Relaxed surfaces of RbCdAgTe2 (Pnma)

Miller indices refer to the conventional cell with roughly a = 11.4 Å, b = 4.6 Å, c = 12.4 Å. A slab's termination, or an adsorbate's site, needn't be the most stable one. Unless it was free, the lattice is the bulk crystal's, which may come from another functional.

A (100) slab (4 Ag, 4 Cd, 4 Rb and 8 Te atoms), relaxed in r2SCAN+rVV10 with the first 6 atoms held:
20
Lattice="4.6991 0 0 0 12.2375 0 0 0 26.6015" pbc="T T F"
Ag 1.175 11.747 11.329
Te 3.524 5.749 12.358
Rb 3.524 2.216 13.169
Rb 1.175 8.335 13.432
Te 1.175 11.868 14.244
Ag 3.524 5.629 15.272
Rb 1.175 10.241 8.219
Te 1.175 6.61 8.594
Te 1.175 2.087 9.897
Cd 3.524 7.442 9.951
Ag 3.524 0.674 10.158
Cd 1.175 4.793 10.872
Te 3.524 10.15 10.918
Te 1.175 4.031 15.684
Cd 3.524 10.912 15.729
Ag 1.175 6.792 16.443
Cd 1.175 1.324 16.651
Te 3.524 8.206 16.705
Te 3.524 0.491 18.008
Rb 3.524 4.122 18.383

A (010) slab (12 Ag, 12 Cd, 12 Rb and 24 Te atoms), relaxed in r2SCAN+rVV10:
60
Lattice="10.9642 0 0 0 12.2375 0 0 0 27.6476" pbc="T T F"
Te 0.508 1.894 7.781
Te 5.99 4.225 7.781
Te 1.504 6.629 7.759
Te 6.986 11.727 7.759
Rb 8.098 8.224 7.953
Rb 2.616 10.132 7.953
Cd 5.308 1.667 8.341
Cd 10.79 4.452 8.341
Ag 4.139 6.161 8.321
Ag 9.621 12.195 8.321
Te 5.077 8.191 10.163
Te 10.559 10.166 10.163
Te 3.684 0.424 10.318
Ag 0.727 0.673 10.309
Ag 6.21 5.446 10.309
Te 9.166 5.695 10.318
Cd 0.569 7.516 10.264
Cd 6.051 10.84 10.264
Rb 8.288 2.27 10.383
Rb 2.806 3.849 10.383
Ag 4.716 6.655 12.53
Ag 10.198 11.702 12.53
Te 1.805 6.505 12.632
Rb 8.127 8.326 12.603
Rb 2.645 10.031 12.603
Te 7.287 11.851 12.632
Cd 4.943 1.409 12.679
Te 0.418 2.084 12.739
Te 5.9 4.035 12.739
Cd 10.425 4.71 12.679
Te 5.065 8.203 14.909
Te 10.547 10.154 14.909
Te 3.677 0.386 15.016
Rb 8.32 2.207 15.045
Rb 2.837 3.912 15.045
Te 9.159 5.732 15.016
Cd 0.539 7.527 14.968
Cd 6.021 10.829 14.968
Ag 0.766 0.536 15.118
Ag 6.248 5.583 15.118
Te 1.798 6.543 17.33
Ag 4.755 6.792 17.339
Rb 8.159 8.388 17.265
Rb 2.676 9.968 17.265
Ag 10.237 11.565 17.339
Te 7.28 11.814 17.33
Cd 4.913 1.398 17.384
Cd 10.396 4.721 17.384
Te 0.405 2.072 17.485
Te 5.887 4.047 17.485
Ag 1.343 0.042 19.327
Ag 6.825 6.076 19.327
Cd 0.175 7.785 19.307
Cd 5.657 10.571 19.307
Rb 8.348 2.105 19.695
Rb 2.866 4.013 19.695
Te 3.978 0.51 19.889
Te 9.461 5.608 19.889
Te 4.974 8.013 19.867
Te 10.456 10.344 19.867

A (011) slab (12 Ag, 12 Cd, 12 Rb and 24 Te atoms), relaxed in r2SCAN+rVV10:
60
Lattice="10.9642 0 0 0 13.1087 0 0 0 29.6647" pbc="T T F"
Rb 8.279 4.916 8.114
Rb 8.167 11.47 8.114
Te 7.007 1.602 8.981
Te 9.439 8.156 8.981
Ag 9.613 1.9 9.726
Ag 6.833 8.455 9.726
Te 0.419 3.96 9.908
Te 5.063 10.514 9.908
Cd 5.227 3.3 10.326
Cd 0.255 9.854 10.326
Te 5.874 5.916 10.704
Te 10.572 12.47 10.704
Cd 10.493 6.359 11.006
Cd 5.953 12.913 11.006
Te 3.609 1.518 11.686
Te 1.873 8.072 11.686
Ag 0.715 1.893 11.8
Ag 4.767 8.448 11.8
Rb 8.304 3.371 12.479
Rb 8.143 9.925 12.479
Rb 2.799 4.863 12.895
Rb 2.683 11.418 12.895
Ag 6.266 6.51 13.469
Ag 10.181 13.064 13.469
Te 7.259 0.082 13.56
Te 9.187 6.636 13.56
Cd 4.888 1.71 14.22
Cd 0.594 8.264 14.22
Te 0.374 2.357 14.554
Te 5.108 8.911 14.554
Te 5.856 4.198 15.111
Te 10.59 10.752 15.111
Cd 10.371 4.844 15.445
Cd 6.076 11.399 15.445
Te 1.777 6.473 16.104
Te 3.705 13.027 16.104
Ag 0.783 0.045 16.196
Ag 4.699 6.599 16.196
Rb 8.281 1.691 16.77
Rb 8.165 8.245 16.77
Rb 2.822 3.184 17.185
Rb 2.66 9.738 17.185
Ag 6.197 4.661 17.864
Ag 10.249 11.215 17.864
Te 9.091 5.036 17.979
Te 7.355 11.591 17.979
Cd 5.011 0.195 18.658
Cd 0.471 6.75 18.658
Te 0.392 0.639 18.961
Te 5.09 7.193 18.961
Cd 10.709 3.255 19.339
Cd 5.737 9.809 19.339
Te 5.901 2.594 19.757
Te 10.546 9.149 19.757
Ag 4.131 4.654 19.938
Ag 1.351 11.208 19.938
Te 1.525 4.953 20.684
Te 3.957 11.507 20.684
Rb 2.797 1.638 21.551
Rb 2.685 8.193 21.551

A (210) slab (12 Ag, 12 Cd, 12 Rb and 24 Te atoms), relaxed in r2SCAN+rVV10 with the first 20 atoms held:
60
Lattice="12.2375 0 0 0 14.4409 0 0 0 25.8211" pbc="T T F"
Ag 11.747 2.878 11.518
Ag 6.609 10.098 11.518
Cd 4.7 2.713 11.659
Cd 1.418 9.933 11.659
Rb 2.216 5.804 12.104
Rb 3.902 13.025 12.104
Te 2.096 1.937 12.325
Te 4.022 9.157 12.325
Te 5.749 5.188 12.632
Te 0.37 12.408 12.632
Te 6.489 0.929 13.189
Te 11.868 8.149 13.189
Te 10.141 4.18 13.496
Te 8.215 11.4 13.496
Rb 10.021 0.312 13.717
Rb 8.335 7.533 13.717
Cd 7.537 3.403 14.162
Cd 10.819 10.624 14.162
Ag 0.49 3.238 14.303
Ag 5.629 10.459 14.303
Te 4.127 6.122 8.224
Te 1.992 13.343 8.224
Ag 11.877 0.134 8.468
Rb 2.15 2.835 8.463
Ag 6.479 7.355 8.468
Rb 3.969 10.056 8.463
Cd 1.583 7.037 8.692
Cd 4.536 14.257 8.692
Te 5.677 2.314 9.027
Te 0.442 9.534 9.027
Te 11.924 5.152 9.513
Te 6.432 12.373 9.513
Te 10.047 1.22 9.999
Te 8.309 8.44 9.999
Rb 8.406 4.538 10.082
Rb 9.95 11.758 10.082
Cd 7.388 0.411 10.484
Cd 10.969 7.631 10.484
Ag 4.995 7.155 10.743
Ag 1.124 14.375 10.743
Ag 11.114 6.182 15.079
Ag 7.242 13.402 15.079
Cd 4.85 5.705 15.337
Cd 1.269 12.926 15.337
Rb 3.831 1.579 15.739
Rb 2.287 8.799 15.739
Te 2.19 4.897 15.822
Te 3.928 12.117 15.822
Te 0.313 0.964 16.308
Te 5.805 8.184 16.308
Te 6.56 3.803 16.794
Te 11.796 11.023 16.794
Cd 7.702 6.3 17.129
Cd 10.654 13.521 17.129
Rb 10.088 3.281 17.358
Ag 0.36 5.982 17.353
Rb 8.269 10.501 17.358
Ag 5.758 13.203 17.353
Te 10.246 7.215 17.597
Te 8.111 14.435 17.597

A (302) slab (16 Ag, 16 Cd, 16 Rb and 32 Te atoms), relaxed in r2SCAN+rVV10 with the first 33 atoms held:
80
Lattice="4.6991 0 0 0 42.7629 0 0 0 30.1717" pbc="T T F"
Te 1.175 0.401 12.126
Te 3.524 25.063 12.809
Te 1.175 38.712 13.239
Ag 1.175 10.48 13.936
Te 3.524 20.611 13.921
Rb 3.524 13.747 14.128
Ag 3.524 17.755 14.183
Cd 1.175 30.953 14.225
Cd 1.175 41.453 14.339
Te 1.175 4.649 14.428
Rb 1.175 35.263 14.353
Te 3.524 8.948 14.502
Te 1.175 28.193 14.683
Rb 3.524 1.877 14.832
Te 3.524 32.492 14.757
Cd 3.524 38.451 14.846
Cd 3.524 6.188 14.96
Ag 1.175 19.386 15.002
Rb 1.175 23.393 15.057
Ag 3.524 26.661 15.249
Te 1.175 16.529 15.264
Te 3.524 41.191 15.946
Te 1.175 12.078 16.376
Ag 1.175 26.608 17.073
Te 3.524 36.74 17.059
Rb 3.524 29.876 17.265
Ag 3.524 33.883 17.321
Cd 1.175 4.319 17.363
Rb 1.175 8.629 17.491
Cd 1.175 14.818 17.477
Te 1.175 20.777 17.566
Te 3.524 25.076 17.64
Te 3.524 5.857 17.895
Cd 1.175 40.773 7.717
Te 3.524 42.223 7.675
Te 1.175 38.007 8.094
Rb 1.175 2.187 8.548
Rb 1.175 34.274 8.962
Ag 3.524 37.304 9.281
Te 1.175 22.149 9.83
Te 3.524 4.371 10.369
Ag 1.175 37.195 10.915
Rb 3.524 40.579 11.001
Te 1.175 31.252 11.086
Te 1.175 11.867 11.331
Cd 1.175 14.641 11.308
Te 3.524 16.167 11.38
Te 3.524 35.482 11.449
Ag 3.524 1.87 11.501
Rb 1.175 18.805 11.476
Cd 3.524 21.926 11.478
Cd 1.175 24.37 11.483
Ag 1.175 3.638 11.794
Rb 1.175 7.284 11.861
Rb 3.524 28.548 11.923
Cd 3.524 32.699 11.864
Ag 3.524 10.804 12.347
Cd 3.524 22.29 17.637
Te 1.175 1.567 17.907
Rb 3.524 18.001 17.855
Cd 3.524 11.94 18.145
Rb 1.175 39.441 18.08
Ag 3.524 0.067 18.35
Ag 1.175 35.612 18.307
Te 1.175 32.696 18.43
Te 3.524 14.694 19.06
Te 1.175 28.097 19.595
Ag 1.175 42.34 19.927
Te 3.524 10.074 20.24
Rb 3.524 3.404 20.622
Ag 3.524 7.133 20.703
Cd 1.175 31.035 20.726
Ag 1.175 8.682 20.778
Te 1.175 36.957 20.896
Cd 3.524 38.483 20.88
Te 3.524 41.235 20.853
Cd 3.524 28.608 20.967
Rb 3.524 34.261 20.967
Te 1.175 6.018 21.649
Te 3.524 30.958 22.418

A (201) slab (12 Ag, 12 Cd, 12 Rb and 24 Te atoms), relaxed in r2SCAN+rVV10 with the first 26 atoms held:
60
Lattice="4.6991 0 0 0 26.8187 0 0 0 30.3992" pbc="T T F"
Te 1.175 16.888 12.369
Ag 1.175 19.755 12.443
Cd 1.175 4.515 13.025
Te 1.175 12.337 12.953
Rb 1.175 23.729 12.967
Te 1.175 1.721 13.156
Ag 3.524 0.133 13.54
Te 3.524 5.982 13.733
Rb 1.175 8.781 13.656
Cd 1.175 14.93 14.367
Cd 3.524 11.889 14.518
Rb 3.524 18.038 15.229
Te 1.175 20.837 15.152
Ag 1.175 26.686 15.345
Te 3.524 25.098 15.729
Rb 3.524 3.09 15.918
Te 3.524 14.482 15.932
Cd 3.524 22.303 15.86
Ag 3.524 7.063 16.442
Te 3.524 9.931 16.516
Te 1.175 5.72 17.372
Ag 1.175 8.587 17.446
Te 1.175 1.169 17.956
Rb 1.175 12.561 17.97
Cd 1.175 20.166 18.028
Te 1.175 17.371 18.159
Te 1.175 23.084 7.524
Te 1.175 12.687 7.974
Rb 1.175 8.463 8.157
Cd 1.175 15.466 8.272
Te 3.524 16.952 8.506
Rb 1.175 19.644 8.775
Ag 3.524 11.587 8.874
Cd 3.524 22.746 9.163
Cd 1.175 25.136 9.386
Te 1.175 5.245 9.922
Rb 3.524 2.477 10.485
Ag 1.175 11.12 10.457
Te 3.524 9.397 10.695
Te 3.524 25.704 10.746
Cd 3.524 6.562 10.91
Rb 3.524 14.344 11.099
Ag 3.524 18.122 11.268
Te 3.524 21.029 11.366
Ag 3.524 15.821 18.524
Rb 1.175 24.452 18.598
Te 3.524 21.602 18.664
Cd 1.175 3.683 19.454
Cd 3.524 0.809 19.705
Ag 1.175 15.215 20.041
Rb 3.524 6.874 20.12
Te 1.175 9.685 20.275
Cd 3.524 11.181 20.512
Te 3.524 13.964 20.81
Te 3.524 3.413 20.994
Rb 3.524 18.789 21.099
Te 3.524 25.493 21.523
Ag 3.524 22.518 21.596
Ag 1.175 24.042 21.864
Te 1.175 21.286 22.369

A (100) slab (8 Ag, 8 Cd, 8 Rb and 16 Te atoms), relaxed in r2SCAN+rVV10:
40
Lattice="9.3981 0 0 0 12.2375 0 0 0 27.1269" pbc="T T F"
Rb 8.194 3.827 8.193
Rb 1.175 10.358 8.56
Te 1.153 6.639 8.775
Te 5.88 6.56 8.768
Cd 3.564 7.534 10.072
Cd 8.168 7.553 10.114
Te 1.202 1.969 10.23
Te 5.87 1.997 10.33
Ag 3.549 0.518 10.513
Ag 8.226 0.58 10.569
Cd 1.213 4.742 11.028
Cd 5.835 4.747 11.04
Te 3.519 10.086 11.311
Te 8.241 10.112 11.319
Ag 5.882 11.627 11.809
Ag 1.187 11.694 11.886
Te 8.237 5.636 12.408
Te 3.513 5.697 12.416
Rb 5.901 8.31 13.528
Rb 3.547 2.204 13.551
Rb 8.196 2.191 13.599
Rb 1.152 8.323 13.576
Te 1.186 11.816 14.711
Te 5.86 11.755 14.719
Ag 3.512 5.575 15.241
Ag 8.215 5.508 15.317
Te 1.18 3.967 15.816
Te 5.857 3.993 15.808
Cd 3.486 10.86 16.098
Cd 8.263 10.866 16.087
Ag 1.15 6.637 16.614
Ag 5.871 6.699 16.558
Te 8.227 8.116 16.797
Te 3.497 8.088 16.897
Cd 5.929 1.434 17.013
Cd 1.135 1.415 17.055
Te 8.217 0.441 18.359
Te 3.546 0.52 18.352
Rb 3.524 4.24 18.567
Rb 5.903 9.945 18.934
